Relaxed surfaces of Sr2Ca2In2N (I41/amd)

Miller indices refer to the conventional cell with roughly a = 5.3 Å, c = 28.2 Å. A slab's termination, or an adsorbate's site, needn't be the most stable one. Unless it was free, the lattice is the bulk crystal's, which may come from another functional.

A (101) slab (8 Ca, 8 In, 4 N and 8 Sr atoms), relaxed in r2SCAN with the first 12 atoms held:
28
Lattice="5.1994 0 0 -2.5997 14.4818 0 0 0 25.1923" pbc="T T F"
Sr 1.3 2.992 10.67
In 3.9 5.617 11.149
Ca 1.3 7.74 11.536
Sr -1.3 10 11.949
N 1.3 10.045 11.957
Ca 1.3 12.349 12.377
Ca 1.3 0.266 12.815
N 1.3 2.57 13.235
Sr 3.9 2.615 13.244
Ca 1.3 4.875 13.656
In 3.9 6.998 14.043
Sr 1.3 9.623 14.522
Ca 1.3 1.17 7.868
Sr 3.9 3.606 8.012
N 1.3 3.451 8.191
Ca 1.3 5.808 8.497
In -1.3 7.799 9.184
Sr 1.3 10.519 9.334
In 3.9 0.347 9.919
In -1.3 13.048 10.069
In 1.3 14.049 15.123
In -1.3 12.268 15.274
Sr 1.3 2.096 15.858
In 3.9 4.816 16.008
Ca 1.3 6.807 16.696
N 1.3 9.164 17.001
Sr -1.3 9.009 17.18
Ca 1.3 11.445 17.324

A (100) slab (16 Ca, 16 In, 8 N and 16 Sr atoms), relaxed in r2SCAN with the first 28 atoms held:
56
Lattice="5.1994 0 0 0 28.493 0 0 0 23.1991" pbc="T T F"
In 1.3 0.939 10.3
Sr 3.9 3.516 10.3
In 1.3 6.184 10.3
Ca 3.9 8.342 10.3
Sr 1.3 10.64 10.3
N 3.9 10.685 10.3
Ca 3.9 13.028 10.3
Ca 1.3 15.465 10.3
N 1.3 17.808 10.3
Sr 3.9 17.854 10.3
Ca 1.3 20.151 10.3
In 3.9 22.309 10.3
Sr 1.3 24.977 10.3
In 3.9 27.554 10.3
Ca 3.9 1.219 12.899
Sr 1.3 3.607 12.899
N 3.9 3.562 12.899
Ca 3.9 5.904 12.899
In 1.3 8.062 12.899
Sr 3.9 10.73 12.899
In 1.3 13.308 12.899
In 3.9 15.185 12.899
Sr 1.3 17.763 12.899
In 3.9 20.431 12.899
Ca 1.3 22.589 12.899
N 1.3 24.931 12.899
Sr 3.9 24.886 12.899
Ca 1.3 27.274 12.899
Sr 1.3 3.679 7.575
Sr 3.9 10.688 7.647
Sr 1.3 17.805 7.647
Sr 3.9 24.814 7.575
Ca 3.9 1.357 7.722
Ca 3.9 5.957 7.655
Ca 1.3 22.536 7.655
Ca 1.3 27.136 7.722
N 3.9 3.643 7.78
N 1.3 24.85 7.78
In 1.3 13.372 7.9
In 3.9 15.121 7.9
In 1.3 8.011 8.012
In 3.9 20.482 8.012
In 1.3 6.236 15.187
In 3.9 22.257 15.187
In 1.3 0.874 15.299
In 3.9 27.619 15.299
N 3.9 10.603 15.419
N 1.3 17.89 15.419
Ca 3.9 8.289 15.544
Ca 3.9 12.889 15.477
Ca 1.3 15.604 15.477
Ca 1.3 20.204 15.544
Sr 3.9 3.559 15.552
Sr 1.3 10.567 15.625
Sr 3.9 17.926 15.625
Sr 1.3 24.934 15.552

A (103) slab (12 Ca, 12 In, 6 N and 12 Sr atoms), relaxed in r2SCAN with the first 14 atoms held:
42
Lattice="5.1994 0 0 -2.5997 16.2416 0 0 0 27.9115" pbc="T T F"
Sr 1.3 9.412 12.267
Ca -1.3 14.814 12.261
In 3.9 4.176 12.365
N 1.3 0.627 13.386
Sr 3.9 0.667 13.407
Ca 1.3 6.069 13.401
In -1.3 11.673 13.505
In 1.3 13.32 14.407
Ca 1.3 2.682 14.511
N 1.3 8.124 14.526
Sr 3.9 8.084 14.504
In 3.9 4.575 15.547
Sr -1.3 15.581 15.644
Ca 1.3 10.179 15.651
Sr 1.3 12.501 7.737
Ca 1.3 0.917 7.884
In 3.9 6.969 8.276
Ca 1.3 8.774 8.528
Sr 3.9 3.289 8.576
N 1.3 2.967 8.825
In -1.3 14.112 9.132
N 1.3 10.829 9.629
Ca 1.3 5.189 9.659
In 1.3 15.861 9.732
Sr -1.3 10.645 9.885
Sr 1.3 1.939 11.098
Ca 1.3 12.714 11.097
In 3.9 7.002 11.16
In 3.9 1.749 16.751
Sr 1.3 6.812 16.813
Ca -1.3 12.279 16.814
Sr 1.3 14.348 18.027
In -1.3 9.132 18.18
Ca 1.3 3.562 18.253
N -1.3 14.164 18.282
In 1.3 10.881 18.78
N 1.3 5.784 19.086
Sr 3.9 5.462 19.336
Ca -1.3 16.219 19.383
In 3.9 1.783 19.635
Ca 1.3 7.834 20.028
Sr -1.3 12.492 20.174

A (112) slab (12 Ca, 12 In, 6 N and 12 Sr atoms), relaxed in r2SCAN:
42
Lattice="7.3531 0 0 0 14.7133 0 0 0 26.0571" pbc="T T F"
Sr 5.95 3.932 8.077
Sr 5.08 11.289 8.077
Ca 0.952 1.185 8.592
Ca 2.724 8.542 8.592
In 4.651 0.46 8.918
In 6.378 7.817 8.918
N 0.558 3.242 9.371
N 3.119 10.599 9.371
Ca 1.081 5.403 9.958
Ca 2.595 12.76 9.958
In 4.511 6.021 10.326
In 6.518 13.378 10.326
Sr 2.82 2.705 11.1
Sr 0.857 10.061 11.1
Sr 6.496 2.547 11.303
Sr 4.534 9.903 11.303
In 2.659 7.188 12.465
In 1.017 14.545 12.465
Ca 4.459 0.014 12.582
Ca 6.571 7.37 12.582
N 4.486 2.3 13.029
N 6.544 9.657 13.029
Ca 4.459 4.587 13.475
Ca 6.571 11.944 13.475
In 1.017 4.769 13.592
In 2.659 12.126 13.592
Sr 6.496 2.054 14.754
Sr 4.534 9.411 14.754
Sr 2.82 1.896 14.957
Sr 0.857 9.252 14.957
In 6.518 5.936 15.731
In 4.511 13.292 15.731
Ca 2.595 6.554 16.099
Ca 1.081 13.911 16.099
N 0.558 1.359 16.686
N 3.119 8.715 16.686
In 4.651 4.141 17.139
In 6.378 11.497 17.139
Ca 0.952 3.416 17.465
Ca 2.724 10.772 17.465
Sr 5.95 0.668 17.98
Sr 5.08 8.025 17.98
